Relaxed structures: R-3m MgB9N(0001) on Fd-3m Ge(100)

3 cells of MgB9N(0001) on 5 of Ge(100), with [1-210] along [001]; the film is strained by +3.3% and −0.6% in the plane and −0.6% along its normal. The learned potential PET-MAD placed the film on the substrate, for up to three pairs of terminations. DFT then relaxed up to 6 Å on each side of the interface, with the rest of the substrate held and the rest of the film rigid, and the same atoms of each slab alone.

The strained slab of R-3m MgB9N(0001) alone (162 B, 18 Mg and 18 N atoms), relaxed in r2SCAN+rVV10:
198
Lattice="4.0008 4.0008 0 -12.0024 8.0016 0 0 0 32" pbc="T T F"
B -1.809 5.128 6.663
Mg -4.57 6.766 6.741
B 2.296 2.484 6.756
Mg 0.996 4.425 6.797
B -6.738 4.783 6.849
B -7.082 6.363 6.848
Mg -9.058 7.679 6.782
B -4.291 9.257 6.854
B 3.356 3.673 6.965
B -3.02 4.23 7.046
B -8.212 10.036 6.97
B -1.285 3.741 7.104
B -0.105 0.883 7.988
B 1.168 2.135 8.012
B -4.141 3.477 8.011
B -1.419 6.192 8.038
B -6.744 7.564 8.013
B -1.879 7.911 7.975
B -5.49 8.859 8.004
B -7.2 9.29 8.034
B -0.559 2.621 8.057
N 1.091 4.965 8.799
N -4.244 6.314 8.776
N -9.572 7.65 8.796
B -1.48 1.419 9.083
B 0.649 3.524 9.12
B -4.683 4.869 9.053
B 0.051 6.029 9.074
B -2.798 6.747 9.064
B -5.293 7.374 9.088
B -8.129 8.089 9.111
B -10.634 8.686 9.06
B -6.018 10.212 9.083
B -0.285 0.233 9.701
B 1.825 2.334 9.709
B -1.014 3.07 9.744
B -3.502 3.678 9.72
B -6.343 4.402 9.686
B -1.611 5.575 9.717
B -6.939 6.908 9.709
B -4.836 9.025 9.703
B -7.669 9.749 9.722
N -7.385 5.459 10.032
N -8.737 10.795 10.038
N -2.057 4.127 10.054
B 0.905 1.151 10.734
B -4.877 4.215 10.736
B -0.426 6.498 10.741
B -2.146 6.945 10.739
B -5.756 7.836 10.742
B -0.811 1.602 10.754
B 0.453 2.868 10.76
B -7.474 8.284 10.757
B -6.206 9.554 10.75
B 0.811 4.005 11.975
B -4.523 5.339 11.975
B 2.067 5.255 11.979
B 0.38 5.685 11.98
B -3.268 6.589 11.979
B -9.857 6.673 11.975
B -4.954 7.019 11.98
B -8.602 7.923 11.979
B -10.288 8.353 11.98
Mg -2.045 4.105 12.14
Mg -7.379 5.439 12.14
Mg -8.713 10.773 12.14
Mg 0.209 1.859 13.257
Mg -1.125 7.193 13.257
Mg -6.459 8.527 13.257
B -2.644 1.96 13.418
B 1.787 4.282 13.419
B 0.1 4.713 13.416
B -3.548 5.616 13.419
B -5.234 6.047 13.416
B -8.882 6.949 13.419
B -3.978 7.295 13.418
B -10.569 7.38 13.416
B -9.312 8.628 13.418
B -2.298 3.088 14.652
B 2.586 3.479 14.66
B -1.026 4.365 14.651
B -2.749 4.812 14.66
B -6.361 5.699 14.651
B -8.083 6.146 14.66
B -3.631 8.423 14.652
B -8.966 9.756 14.652
B -7.694 11.033 14.651
N 0.216 1.852 15.348
N -1.117 7.186 15.348
N -6.452 8.52 15.348
B -0.23 0.411 15.681
B 1.661 2.292 15.683
B -0.836 2.9 15.685
B -3.673 3.626 15.683
B -6.17 4.234 15.685
B -1.564 5.745 15.681
B -6.898 7.079 15.681
B -5.007 8.96 15.683
B -7.504 9.568 15.685
B -2.493 2.443 16.328
B 2.114 3.955 16.325
B -0.382 4.562 16.326
B -3.22 5.288 16.325
B -5.716 5.896 16.326
B -8.554 6.622 16.325
B -3.827 7.778 16.328
B -9.161 9.111 16.328
B -7.05 11.23 16.326
N 1.062 5.003 16.662
N -4.272 6.337 16.662
N -9.607 7.671 16.662
B -1.307 3.377 17.349
B -6.641 4.71 17.349
B -7.975 10.045 17.349
B 2.305 2.491 17.358
B -3.03 3.825 17.358
B 3.577 3.765 17.357
B -1.757 5.099 17.357
B -7.092 6.432 17.357
B -4.363 9.159 17.358
B -0.077 0.894 18.589
B 1.177 2.144 18.592
B -0.509 2.574 18.593
B -4.157 3.477 18.592
B -5.843 3.907 18.593
B -1.411 6.228 18.589
B -6.745 7.562 18.589
B -5.491 8.812 18.592
B -7.177 9.242 18.593
Mg 1.067 4.994 18.753
Mg -4.268 6.328 18.753
Mg -9.602 7.662 18.753
Mg -2.014 4.082 19.87
Mg -7.348 5.415 19.87
Mg -8.682 10.75 19.87
B 0.897 1.171 20.032
B -0.789 1.601 20.029
B 0.468 2.849 20.031
B -4.867 4.183 20.031
B -0.436 6.505 20.032
B -2.122 6.936 20.029
B -5.771 7.839 20.032
B -7.457 8.27 20.029
B -6.2 9.517 20.031
B 0.823 3.979 21.25
B -4.512 5.313 21.25
B -9.846 6.646 21.25
B 2.092 5.246 21.262
B 0.37 5.696 21.271
B -3.242 6.58 21.262
B -4.964 7.03 21.271
B -8.576 7.913 21.262
B -10.299 8.363 21.271
N -2 4.057 21.965
N -7.335 5.391 21.965
N -8.668 10.725 21.965
B -2.442 2.611 22.318
B 2.286 3.78 22.305
B -0.558 4.505 22.306
B -3.048 5.113 22.305
B -5.892 5.839 22.306
B -8.382 6.447 22.305
B -3.776 7.946 22.318
B -9.11 9.279 22.318
B -7.226 11.173 22.306
B -1.263 1.434 22.939
B 0.625 3.324 22.893
B -4.71 4.657 22.893
B -0.094 6.154 22.941
B -2.596 6.769 22.939
B -5.428 7.488 22.941
B -7.931 8.102 22.939
B -10.762 8.821 22.941
B -6.043 9.992 22.893
N 0.186 1.878 23.2
N -1.147 7.213 23.2
N -6.482 8.547 23.2
B -2.638 1.946 24.016
B 1.807 4.257 24.002
B 0.101 4.702 24.014
B -3.527 5.591 24.002
B -5.233 6.035 24.014
B -8.861 6.924 24.002
B -3.972 7.28 24.016
B -10.568 7.369 24.014
B -9.306 8.614 24.016
B -2.251 3.136 25.143
B 2.679 3.359 25.109
B -1.12 4.29 25.113
B -2.655 4.692 25.109
B -6.455 5.624 25.113
B -7.989 6.026 25.109
B -3.585 8.47 25.143
B -8.919 9.804 25.143
B -7.788 10.958 25.113
Mg 0.409 2.379 25.197
Mg -4.926 3.712 25.197
Mg -6.26 9.047 25.197
